Relaxed structures from a DFT study of these cases:
- MoCl5 adsorbed on a full inhibitor layer of (dimethylamino)trimethylsilane (bound by SiMe3(NMe2) + H* → SiC3H9* + C2H7N; 2.7 per nm²) on amorphous WO3 with 4.1 OH per nm² (a model of tungsten's native oxide)
- the reaction MoCl5 → MoCl4* + Cl* at a full inhibitor layer of (dimethylamino)trimethylsilane (bound by SiMe3(NMe2) + H* → SiC3H9* + C2H7N; 2.7 per nm²) on amorphous WO3 with 4.1 OH per nm² (a model of tungsten's native oxide)
- the reaction O-[C3H9Si]* + MoCl5 → O-MoCl4* + [C3H9Si]Cl at a full inhibitor layer of (dimethylamino)trimethylsilane (bound by SiMe3(NMe2) + H* → SiC3H9* + C2H7N; 2.7 per nm²) on amorphous WO3 with 4.1 OH per nm² (a model of tungsten's native oxide)
- the reaction O-H* + MoCl5 → O-MoCl4* + HCl at a full inhibitor layer of (dimethylamino)trimethylsilane (bound by SiMe3(NMe2) + H* → SiC3H9* + C2H7N; 2.7 per nm²) on amorphous WO3 with 4.1 OH per nm² (a model of tungsten's native oxide)
- MoCl5 adsorbed on a full inhibitor layer of (dimethylamino)trimethylsilane (bound by SiMe3(NMe2) + H* → SiC3H9* + C2H7N; 2.7 per nm²), less one molecule per cell, on amorphous WO3 with 4.1 OH per nm² (a model of tungsten's native oxide)
- the reaction MoCl5 → MoCl4* + Cl* at a full inhibitor layer of (dimethylamino)trimethylsilane (bound by SiMe3(NMe2) + H* → SiC3H9* + C2H7N; 2.7 per nm²), less one molecule per cell, on amorphous WO3 with 4.1 OH per nm² (a model of tungsten's native oxide)
- the reaction O-H* + MoCl5 → O-MoCl4* + HCl at a full inhibitor layer of (dimethylamino)trimethylsilane (bound by SiMe3(NMe2) + H* → SiC3H9* + C2H7N; 2.7 per nm²), less one molecule per cell, on amorphous WO3 with 4.1 OH per nm² (a model of tungsten's native oxide)
- the reaction O-[C3H9Si]* + MoCl5 → O-MoCl4* + [C3H9Si]Cl at a full inhibitor layer of (dimethylamino)trimethylsilane (bound by SiMe3(NMe2) + H* → SiC3H9* + C2H7N; 2.7 per nm²), less one molecule per cell, on amorphous WO3 with 4.1 OH per nm² (a model of tungsten's native oxide)

They can include metastable forms and reference structures, such as a clean host or a free molecule. Learned potentials proposed many of the starting structures, and made any amorphous part.

A slab (C12Cl5H38MoO75Si4W24, net moment 1 μB), relaxed in r2SCAN+rVV10 with the first 41 atoms held:
159
Lattice="13 0 0 -6.5 11.2583 0 0 0 30" pbc="T T F"
O 9.265 6.312 6
O 4.03 7.802 6.834
O 5.083 1.396 6.901
O 6.802 7.093 6.995
W 8.525 6.497 7.505
O 9.619 2.319 7.848
W 5.19 7.299 7.954
O -4.59 11.031 8.09
O 8.461 4.839 8.161
O -3.351 7.589 8.39
W 5.209 1.922 8.495
O -0.436 8.037 8.541
O 4.078 3.421 8.591
O 6.772 2.964 8.651
O 0 2.267 8.779
O 4.562 5.848 8.786
O 1.914 5.646 9.039
W 8.707 3.062 9.056
O 5.324 8.605 9.173
O 6.236 0.538 9.312
O -2.498 9.727 9.434
O 3.776 1.086 9.534
O 7.17 6.813 9.628
W -1.751 8.041 9.59
W 3.143 4.679 9.686
W -3.952 10.958 9.659
O -5.116 9.355 10.006
O -2.032 6.262 10.066
O 8.383 1.628 10.191
O 9.856 3.882 10.182
O 2.038 3.284 10.321
W 0.402 2.379 10.408
O 1.269 0.734 10.642
W 6.707 8.163 10.662
O -0.513 4.042 10.75
W 7.045 0.512 11.014
O 11.819 1.503 11.228
O 2.555 7.682 11.188
O 1.342 10.29 11.179
O 3.686 5.254 11.291
O -0.996 8.367 11.286
O 5.708 9.841 11.384
W -1.947 4.923 11.458
O 5.275 7.294 11.622
O 5.377 0.152 11.753
O -3.502 10.382 11.794
O 9.207 5.717 11.976
W 11.591 0.001 12.221
O 7.731 7.911 12.206
O -1.019 6.093 12.449
W 3.579 7.051 12.375
O 7.241 1.671 12.494
O 3.227 1.662 12.628
O 3.433 11.028 12.666
O 10.603 3.745 12.796
O 0.595 2.826 12.873
W 3.895 0.135 12.951
W -0.77 8.133 13.19
W 8.729 6.777 13.332
O -2.733 7.695 13.307
O 1.001 8.758 13.279
O 2.302 6.037 13.421
O 3.61 8.482 13.553
O -1.39 9.667 13.736
O 12.492 0.103 13.757
O 7.172 5.934 13.993
O 4.562 5.863 14.055
O 5.316 0.947 14.218
W 6.806 1.932 14.323
O 6.094 3.523 14.268
O 7.944 0.032 14.424
O 8.641 2.843 14.381
W 2.274 9.722 14.352
O 9.627 5.469 14.544
W 0.732 3.213 14.565
O 2.637 3.405 14.645
O -3.665 10.886 14.564
W 10.131 3.743 14.761
O -0.978 3.947 14.839
O -0.511 7.202 14.778
H -0.045 6.343 14.929
O -4.659 8.101 14.919
W 2.952 5.247 15.04
O 10.821 1.769 15.118
O 3.996 10.428 15.345
O 1.056 4.982 15.383
W 5.988 5.5 15.398
O 0.418 1.741 15.548
W -4.577 9.728 15.629
W 11.768 0.383 15.663
O 1.803 9.034 15.829
O 6.751 10.325 15.971
O 4.399 4.623 16.093
O 7.012 1.852 16.209
O 2.757 6.603 16.259
O 5.978 6.974 16.251
H -0.435 10.115 16.328
H 7.206 3.589 16.535
H -1.811 11.204 16.525
O 9.957 3.853 16.596
O 7.111 4.566 16.565
H -2.336 6.827 16.571
C -0.932 10.792 17.024
O -3.804 9.603 17.146
H 9.063 6.797 17.324
H 0.047 7.205 17.302
O 11.729 0.607 17.486
H -0.227 4.831 17.469
C -2.88 6.567 17.482
Si 6.67 0.917 17.56
H 2.237 10.837 17.588
H 3.701 9.032 17.753
Si -2.638 4.787 17.934
Si 2.442 6.916 17.887
H -1.29 10.203 17.871
H 1.955 0.678 18.064
H 1.218 2.285 18.127
C 0.699 7.523 18.116
H 0.68 8.613 18.131
C 8.3 0.335 18.243
H 4.904 2.49 18.242
H -0.717 3.295 18.175
C -0.853 4.374 18.239
H 9.008 1.164 18.319
H -2.504 7.218 18.275
H 2.071 4.512 18.413
H 4.696 7.736 18.415
C 3.695 8.169 18.421
H 6.751 9.383 18.512
C 1.288 1.326 18.638
C 5.784 2.062 18.732
H 3.756 4.97 18.684
C 2.723 5.306 18.786
Si 12.643 0.503 18.917
H 6.419 2.888 19.06
H 8.212 4.57 19.096
H 0.283 7.152 19.056
H -0.5 4.712 19.215
H 1.685 11.15 19.237
C 9.237 4.261 19.316
H 3.466 8.518 19.432
C 6.42 9.984 19.359
H 9.243 3.179 19.464
H 1.761 1.495 19.61
H 5.444 1.523 19.621
H 5.538 9.519 19.796
H 2.505 5.431 19.851
H 11.508 2.388 20.112
H 7.218 9.983 20.109
C 11.631 1.314 20.248
H 10.64 0.858 20.304
H 9.544 4.725 20.258
Cl 8.579 7.597 20.52
Cl -1.051 9.556 20.61
H 12.125 1.154 21.211
Cl -1.488 6.523 21.472
Mo -2.728 8.477 21.625
Cl -3.811 10.507 21.874
Cl -2.648 8.295 23.854

A slab (C12Cl5H38MoO75Si4W24, net moment 1 μB), relaxed in r2SCAN+rVV10 with the first 41 atoms held:
159
Lattice="13 0 0 -6.5 11.2583 0 0 0 30" pbc="T T F"
O 9.265 6.312 6
O 4.03 7.802 6.834
O 5.083 1.396 6.901
O 6.802 7.093 6.995
W 8.525 6.497 7.505
O 9.619 2.319 7.848
W 5.19 7.299 7.954
O -4.59 11.031 8.09
O 8.461 4.839 8.161
O -3.351 7.589 8.39
W 5.209 1.922 8.495
O -0.436 8.037 8.541
O 4.078 3.421 8.591
O 6.772 2.964 8.651
O 0 2.267 8.779
O 4.562 5.848 8.786
O 1.914 5.646 9.039
W 8.707 3.062 9.056
O 5.324 8.605 9.173
O 6.236 0.538 9.312
O -2.498 9.727 9.434
O 3.776 1.086 9.534
O 7.17 6.813 9.628
W -1.751 8.041 9.59
W 3.143 4.679 9.686
W -3.952 10.958 9.659
O -5.116 9.355 10.006
O -2.032 6.262 10.066
O 8.383 1.628 10.191
O 9.856 3.882 10.182
O 2.038 3.284 10.321
W 0.402 2.379 10.408
O 1.269 0.734 10.642
W 6.707 8.163 10.662
O -0.513 4.042 10.75
W 7.045 0.512 11.014
O 11.819 1.503 11.228
O 2.555 7.682 11.188
O 1.342 10.29 11.179
O 3.686 5.254 11.291
O -0.996 8.367 11.286
O 5.713 9.842 11.393
W -1.946 4.922 11.46
O 5.273 7.296 11.623
O 5.379 0.149 11.752
O -3.503 10.387 11.791
O 9.204 5.712 11.976
W 11.59 0.003 12.224
O 7.731 7.91 12.204
W 3.578 7.051 12.376
O 7.238 1.673 12.492
O -1.018 6.094 12.45
O 3.237 1.674 12.613
O 3.431 11.029 12.664
O 10.606 3.748 12.802
W 3.895 0.144 12.943
O 0.589 2.822 12.882
W -0.774 8.136 13.19
W 8.728 6.774 13.328
O -2.735 7.695 13.297
O 0.997 8.76 13.282
O 2.295 6.038 13.422
O 3.605 8.481 13.554
O -1.399 9.668 13.737
O 12.482 0.118 13.764
O 7.17 5.934 13.989
O 4.555 5.864 14.051
O 5.313 0.946 14.221
W 6.802 1.936 14.319
O 6.087 3.526 14.261
O 7.943 0.035 14.425
O 8.641 2.846 14.374
W 2.272 9.724 14.355
O 9.626 5.474 14.549
O -3.681 10.902 14.544
W 0.727 3.208 14.574
O 2.631 3.406 14.645
W 10.126 3.747 14.771
O -0.985 3.939 14.849
O -0.522 7.207 14.782
H -0.062 6.345 14.933
O -4.657 8.103 14.911
W 2.941 5.25 15.041
O 10.811 1.771 15.162
O 3.994 10.426 15.345
O 1.047 4.976 15.391
W 5.98 5.508 15.392
O 0.414 1.739 15.562
W -4.575 9.735 15.609
W 11.766 0.379 15.676
O 1.799 9.039 15.831
O 6.754 10.317 15.963
O 4.39 4.632 16.092
O 7.013 1.866 16.201
O 5.975 6.985 16.238
O 2.737 6.606 16.259
H -0.403 10.15 16.318
H 7.19 3.594 16.529
O 9.933 3.864 16.604
O 7.1 4.572 16.56
H -2.383 6.913 16.694
H -1.8 11.161 16.704
O -3.778 9.624 17.116
C -0.851 10.782 17.087
H 8.954 6.745 17.279
H 0.028 7.257 17.326
O 11.745 0.564 17.502
H -0.284 4.864 17.52
C -2.997 6.576 17.533
H 2.336 10.9 17.513
Si 6.745 0.932 17.568
H 3.669 9.04 17.78
Si 2.429 6.915 17.889
H -1.076 10.147 17.947
H 1.929 0.756 18.038
Si -2.706 4.797 17.955
C 0.695 7.545 18.14
C 8.407 0.383 18.189
H 9.101 1.225 18.249
H 1.151 2.33 18.24
H -0.772 3.333 18.241
H 0.702 8.634 18.177
H 4.916 2.391 18.341
C -0.918 4.413 18.287
H 2.043 4.51 18.394
H -2.753 7.208 18.392
H 4.695 7.73 18.366
C 3.693 8.157 18.42
H 6.913 9.379 18.557
C 1.263 1.339 18.678
H 3.73 4.955 18.669
C 5.875 2.069 18.757
C 2.699 5.296 18.776
Si 12.645 0.459 18.944
H 6.461 2.964 18.975
H 8.148 4.572 19.114
H 0.281 7.167 19.078
H 1.829 11.187 19.181
C 9.17 4.26 19.334
H -0.58 4.763 19.264
H 3.495 8.473 19.449
C 6.456 9.942 19.371
H 9.174 3.18 19.489
H 1.757 1.458 19.648
H 5.689 1.562 19.705
H 5.542 9.435 19.673
H 2.483 5.412 19.842
Cl -2.997 9.937 19.943
H 11.446 2.313 20.116
H 7.144 9.928 20.223
H 10.617 0.763 20.306
C 11.597 1.243 20.262
H 9.471 4.731 20.274
H 12.081 1.103 21.232
Cl -0.165 10.478 21.468
Mo -2.425 10.689 21.929
Cl 4.382 1.626 22.257
Cl -4.635 10.967 22.564
Cl -2.154 9.291 23.66

A slab (C12Cl5H38MoO75Si4W24, net moment 1 μB), relaxed in r2SCAN+rVV10 with the first 41 atoms held:
159
Lattice="13 0 0 -6.5 11.2583 0 0 0 30" pbc="T T F"
O 9.265 6.312 6
O 4.03 7.802 6.834
O 5.083 1.396 6.901
O 6.802 7.093 6.995
W 8.525 6.497 7.505
O 9.619 2.319 7.848
W 5.19 7.299 7.954
O -4.59 11.031 8.09
O 8.461 4.839 8.161
O -3.351 7.589 8.39
W 5.209 1.922 8.495
O -0.436 8.037 8.541
O 4.078 3.421 8.591
O 6.772 2.964 8.651
O 0 2.267 8.779
O 4.562 5.848 8.786
O 1.914 5.646 9.039
W 8.707 3.062 9.056
O 5.324 8.605 9.173
O 6.236 0.538 9.312
O -2.498 9.727 9.434
O 3.776 1.086 9.534
O 7.17 6.813 9.628
W -1.751 8.041 9.59
W 3.143 4.679 9.686
W -3.952 10.958 9.659
O -5.116 9.355 10.006
O -2.032 6.262 10.066
O 8.383 1.628 10.191
O 9.856 3.882 10.182
O 2.038 3.284 10.321
W 0.402 2.379 10.408
O 1.269 0.734 10.642
W 6.707 8.163 10.662
O -0.513 4.042 10.75
W 7.045 0.512 11.014
O 11.819 1.503 11.228
O 2.555 7.682 11.188
O 1.342 10.29 11.179
O 3.686 5.254 11.291
O -0.996 8.367 11.286
O 5.713 9.843 11.393
W -1.947 4.921 11.462
O 5.274 7.296 11.622
O 5.379 0.15 11.752
O -3.503 10.386 11.792
O 9.203 5.709 11.978
W 11.59 0.003 12.224
O 7.729 7.909 12.207
W 3.578 7.051 12.375
O 7.239 1.673 12.491
O -1.019 6.093 12.451
O 3.233 1.672 12.614
O 3.431 11.028 12.665
O 10.606 3.748 12.801
W 3.895 0.143 12.944
O 0.588 2.822 12.879
W -0.776 8.136 13.189
W 8.728 6.774 13.33
O -2.735 7.696 13.296
O 0.997 8.76 13.281
O 2.296 6.034 13.418
O 3.606 8.481 13.553
O -1.399 9.668 13.738
O 12.482 0.119 13.763
O 7.171 5.936 13.994
O 4.556 5.863 14.05
O 5.314 0.949 14.217
W 6.804 1.938 14.318
O 6.091 3.528 14.259
O 7.943 0.036 14.425
O 8.642 2.846 14.373
W 2.271 9.724 14.35
O -3.678 10.901 14.548
W 0.727 3.206 14.572
O 2.631 3.402 14.643
O 9.629 5.474 14.551
W 10.126 3.747 14.775
O -0.523 7.204 14.779
O -0.986 3.938 14.85
H -0.064 6.342 14.926
O -4.649 8.1 14.918
W 2.943 5.246 15.037
O 10.811 1.77 15.163
O 3.997 10.426 15.343
O 1.047 4.976 15.384
W 5.979 5.508 15.395
O 0.415 1.737 15.561
W -4.573 9.733 15.613
W 11.767 0.378 15.675
O 1.806 9.039 15.828
O 6.753 10.314 15.959
O 4.39 4.627 16.089
O 7.009 1.869 16.204
O 5.969 6.983 16.244
O 2.742 6.604 16.252
H -0.402 10.159 16.26
H 7.188 3.592 16.533
O 9.927 3.858 16.605
O 7.098 4.57 16.563
H -1.806 11.169 16.619
H -2.415 6.907 16.728
C -0.872 10.777 17.026
O -3.785 9.631 17.125
H 0.01 7.209 17.237
H 8.927 6.73 17.325
O 11.747 0.561 17.503
H -0.308 4.833 17.51
Si 6.71 0.921 17.555
C -3.022 6.558 17.567
H 2.287 10.862 17.556
H 3.634 9.029 17.821
Si 2.389 6.9 17.876
H -1.13 10.127 17.863
H 1.918 0.758 17.999
Si -2.722 4.777 17.971
C 0.644 7.513 18.071
H 0.636 8.603 18.096
C 8.36 0.369 18.208
H 9.063 1.205 18.249
H 1.164 2.329 18.293
H 4.892 2.415 18.277
H -0.787 3.315 18.263
C -0.932 4.396 18.292
H 2.009 4.489 18.343
H -2.77 7.174 18.435
H 4.644 7.704 18.4
C 3.643 8.135 18.448
H 6.953 9.375 18.557
C 1.274 1.317 18.681
C 5.806 2.035 18.743
H 3.68 4.945 18.69
C 2.642 5.276 18.759
Si 12.651 0.444 18.938
H 6.409 2.892 19.048
H 0.206 7.135 18.997
H 8.124 4.496 19.098
H 1.773 11.203 19.212
C 9.151 4.211 19.334
H -0.583 4.766 19.258
C 6.464 9.926 19.361
H 9.181 3.131 19.489
H 3.434 8.435 19.479
H 1.795 1.384 19.642
H 5.524 1.489 19.648
H 5.548 9.404 19.629
H 2.382 5.379 19.816
Cl -2.857 9.616 19.987
H 11.424 2.283 20.108
H 7.127 9.906 20.232
H 10.637 0.715 20.326
C 11.605 1.219 20.264
H 9.426 4.692 20.276
H 12.102 1.105 21.231
Cl -1.54 6.914 21.325
Cl 0.702 9.162 21.324
Mo -1.519 9.202 21.678
Cl 5.191 0.161 22.267
Cl -2.382 8.816 23.714

A slab (C12H38O75Si4W24), relaxed in r2SCAN+rVV10 with the first 41 atoms held:
153
Lattice="13 0 0 -6.5 11.2583 0 0 0 30" pbc="T T F"
O 9.265 6.312 6
O 4.03 7.802 6.834
O 5.083 1.396 6.901
O 6.802 7.093 6.995
W 8.525 6.497 7.505
O 9.619 2.319 7.848
W 5.19 7.299 7.954
O -4.59 11.031 8.09
O 8.461 4.839 8.161
O -3.351 7.589 8.39
W 5.209 1.922 8.495
O -0.436 8.037 8.541
O 4.078 3.421 8.591
O 6.772 2.964 8.651
O 0 2.267 8.779
O 4.562 5.848 8.786
O 1.914 5.646 9.039
W 8.707 3.062 9.056
O 5.324 8.605 9.173
O 6.236 0.538 9.312
O -2.498 9.727 9.434
O 3.776 1.086 9.534
O 7.17 6.813 9.628
W -1.751 8.041 9.59
W 3.143 4.679 9.686
W -3.952 10.958 9.659
O -5.116 9.355 10.006
O -2.032 6.262 10.066
O 8.383 1.628 10.191
O 9.856 3.882 10.182
O 2.038 3.284 10.321
W 0.402 2.379 10.408
O 1.269 0.734 10.642
W 6.707 8.163 10.662
O -0.513 4.042 10.75
W 7.045 0.512 11.014
O 11.819 1.503 11.228
O 2.555 7.682 11.188
O 1.342 10.29 11.179
O 3.686 5.254 11.291
O -0.996 8.367 11.286
O 5.71 9.841 11.389
W -1.947 4.921 11.461
O 5.273 7.295 11.622
O 5.379 0.151 11.753
O -3.502 10.386 11.791
O 9.205 5.712 11.977
W 11.588 0.001 12.221
O 7.729 7.909 12.206
O -1.018 6.092 12.45
W 3.578 7.051 12.375
O 7.24 1.673 12.493
O 3.234 1.672 12.616
O 3.43 11.027 12.663
O 10.605 3.746 12.801
W 3.894 0.142 12.945
O 0.592 2.826 12.879
W -0.775 8.135 13.19
W 8.728 6.775 13.33
O -2.734 7.695 13.295
O 0.998 8.759 13.281
O 2.297 6.037 13.423
O 3.606 8.48 13.554
O -1.396 9.667 13.737
O 12.484 0.115 13.758
O 7.172 5.932 13.991
O 4.558 5.862 14.052
O 5.315 0.947 14.219
W 6.805 1.933 14.322
O 6.092 3.524 14.266
O 7.943 0.035 14.423
O 8.642 2.845 14.381
W 2.27 9.722 14.351
O 9.63 5.472 14.549
O -3.672 10.899 14.549
W 0.73 3.21 14.572
O 2.634 3.406 14.644
W 10.13 3.747 14.771
O -0.981 3.942 14.846
O -0.521 7.207 14.781
H -0.061 6.345 14.935
O -4.649 8.097 14.916
W 2.945 5.25 15.041
O 10.816 1.771 15.151
O 3.995 10.426 15.342
O 1.052 4.977 15.395
W 5.983 5.503 15.394
O 0.417 1.738 15.554
W -4.571 9.731 15.612
W 11.768 0.377 15.667
O 1.801 9.04 15.83
O 6.753 10.316 15.952
O 4.393 4.63 16.093
O 7.009 1.857 16.208
O 5.978 6.979 16.243
O 2.748 6.611 16.257
H -0.434 10.111 16.391
H 7.194 3.589 16.53
O 9.945 3.862 16.605
O 7.103 4.566 16.562
H -1.807 11.197 16.615
H -2.388 6.912 16.695
O -3.791 9.626 17.124
C -0.91 10.799 17.092
H 8.948 6.731 17.268
H 0.047 7.252 17.333
O 11.747 0.563 17.495
H -0.277 4.862 17.518
C -3.004 6.574 17.532
Si 6.703 0.935 17.574
H 2.28 10.877 17.558
H 3.737 9.037 17.715
Si 2.453 6.939 17.884
H 1.957 0.753 17.985
Si -2.7 4.798 17.955
H -1.236 10.224 17.962
C 0.716 7.561 18.138
C 8.35 0.368 18.225
H 1.162 2.321 18.178
H 0.707 8.65 18.156
H 9.053 1.202 18.291
H 4.927 2.486 18.28
H -0.76 3.345 18.271
C -0.91 4.425 18.293
H 2.057 4.545 18.425
H -2.776 7.214 18.388
H 4.717 7.74 18.397
C 3.722 8.186 18.398
H 6.74 9.322 18.407
C 1.289 1.336 18.625
C 5.832 2.091 18.749
H 3.752 4.978 18.671
C 2.725 5.33 18.788
Si 12.685 0.436 18.908
H 6.458 2.939 19.035
H 8.152 4.516 19.098
H 0.31 7.19 19.082
H 1.757 11.177 19.217
C 9.182 4.244 19.332
H -0.573 4.798 19.263
C 6.528 9.913 19.298
H 3.501 8.557 19.403
H 9.224 3.166 19.501
H 1.795 1.466 19.587
H 5.538 1.567 19.662
H 5.7 9.445 19.828
H 2.527 5.46 19.856
H -5.585 9.868 19.937
H 11.482 2.263 20.115
H 10.688 0.698 20.321
C 11.657 1.197 20.257
H 9.457 4.74 20.267
H 12.162 1.066 21.218

A slab (C12H38O75Si4W24), relaxed in r2SCAN+rVV10 with the first 41 atoms held:
153
Lattice="13 0 0 -6.5 11.2583 0 0 0 30" pbc="T T F"
O 9.265 6.312 6
O 4.03 7.802 6.834
O 5.083 1.396 6.901
O 6.802 7.093 6.995
W 8.525 6.497 7.505
O 9.619 2.319 7.848
W 5.19 7.299 7.954
O -4.59 11.031 8.09
O 8.461 4.839 8.161
O -3.351 7.589 8.39
W 5.209 1.922 8.495
O -0.436 8.037 8.541
O 4.078 3.421 8.591
O 6.772 2.964 8.651
O 0 2.267 8.779
O 4.562 5.848 8.786
O 1.914 5.646 9.039
W 8.707 3.062 9.056
O 5.324 8.605 9.173
O 6.236 0.538 9.312
O -2.498 9.727 9.434
O 3.776 1.086 9.534
O 7.17 6.813 9.628
W -1.751 8.041 9.59
W 3.143 4.679 9.686
W -3.952 10.958 9.659
O -5.116 9.355 10.006
O -2.032 6.262 10.066
O 8.383 1.628 10.191
O 9.856 3.882 10.182
O 2.038 3.284 10.321
W 0.402 2.379 10.408
O 1.269 0.734 10.642
W 6.707 8.163 10.662
O -0.513 4.042 10.75
W 7.045 0.512 11.014
O 11.819 1.503 11.228
O 2.555 7.682 11.188
O 1.342 10.29 11.179
O 3.686 5.254 11.291
O -0.996 8.367 11.286
O 5.709 9.841 11.389
W -1.947 4.921 11.461
O 5.273 7.295 11.622
O 5.379 0.151 11.753
O -3.502 10.386 11.791
O 9.205 5.711 11.977
W 11.587 0.001 12.22
O 7.729 7.909 12.206
O -1.018 6.092 12.45
W 3.578 7.051 12.375
O 7.24 1.673 12.493
O 3.233 1.671 12.617
O 3.429 11.028 12.662
O 10.606 3.746 12.802
W 3.894 0.142 12.946
O 0.592 2.826 12.881
W -0.775 8.135 13.19
W 8.729 6.775 13.33
O -2.734 7.695 13.294
O 0.998 8.758 13.281
O 2.297 6.037 13.424
O 3.606 8.48 13.554
O -1.396 9.668 13.737
O 12.483 0.117 13.757
O 7.172 5.932 13.992
O 4.558 5.862 14.053
O 5.315 0.947 14.219
W 6.805 1.933 14.322
O 6.092 3.524 14.266
O 7.943 0.035 14.424
O 8.643 2.845 14.381
W 2.27 9.722 14.352
O 9.63 5.473 14.549
O -3.671 10.898 14.549
W 0.73 3.21 14.573
O 2.635 3.407 14.645
W 10.13 3.747 14.772
O -0.981 3.942 14.848
O -0.521 7.207 14.781
H -0.062 6.346 14.934
O -4.646 8.095 14.917
W 2.945 5.25 15.042
O 10.815 1.771 15.153
O 3.995 10.426 15.34
O 1.052 4.977 15.396
W 5.983 5.504 15.394
O 0.418 1.737 15.555
W -4.57 9.73 15.612
W 11.769 0.376 15.666
O 1.8 9.04 15.83
O 6.753 10.314 15.948
O 4.393 4.63 16.094
O 7.01 1.857 16.208
O 5.977 6.979 16.243
O 2.749 6.611 16.258
H -0.427 10.106 16.398
H 7.194 3.589 16.53
O 9.944 3.862 16.606
O 7.103 4.567 16.563
H -1.803 11.193 16.607
H -2.383 6.908 16.695
O -3.791 9.627 17.125
C -0.908 10.798 17.092
H 8.953 6.732 17.271
H 0.05 7.249 17.329
O 11.75 0.558 17.495
H -0.275 4.846 17.523
C -2.998 6.572 17.533
Si 6.701 0.937 17.575
H 2.277 10.873 17.575
H 3.739 9.039 17.705
Si 2.454 6.942 17.885
H 1.952 0.771 17.955
Si -2.7 4.796 17.957
H -1.239 10.227 17.963
C 0.715 7.557 18.138
C 8.348 0.374 18.231
H 1.157 2.329 18.217
H 0.701 8.646 18.162
H 9.053 1.207 18.285
H 4.921 2.487 18.272
H -0.769 3.334 18.281
C -0.912 4.415 18.298
H 2.06 4.55 18.435
H -2.767 7.214 18.388
H 4.715 7.745 18.399
C 3.721 8.193 18.395
H 6.665 9.294 18.364
C 1.293 1.327 18.624
C 5.825 2.092 18.745
H 3.757 4.983 18.669
C 2.732 5.335 18.792
Si 12.694 0.417 18.902
H 6.448 2.941 19.034
H 8.149 4.51 19.095
H 0.308 7.18 19.079
H 1.754 11.197 19.23
C 9.181 4.244 19.333
H -0.576 4.789 19.268
C 6.543 9.889 19.269
H 3.5 8.572 19.397
H 9.229 3.168 19.509
H 1.812 1.423 19.583
H 5.526 1.569 19.657
H -5.52 9.826 19.828
H 2.54 5.469 19.86
H 5.753 9.436 19.867
H 11.493 2.232 20.13
H 10.698 0.664 20.319
C 11.668 1.164 20.261
H 9.45 4.747 20.266
H 12.173 1.022 21.22
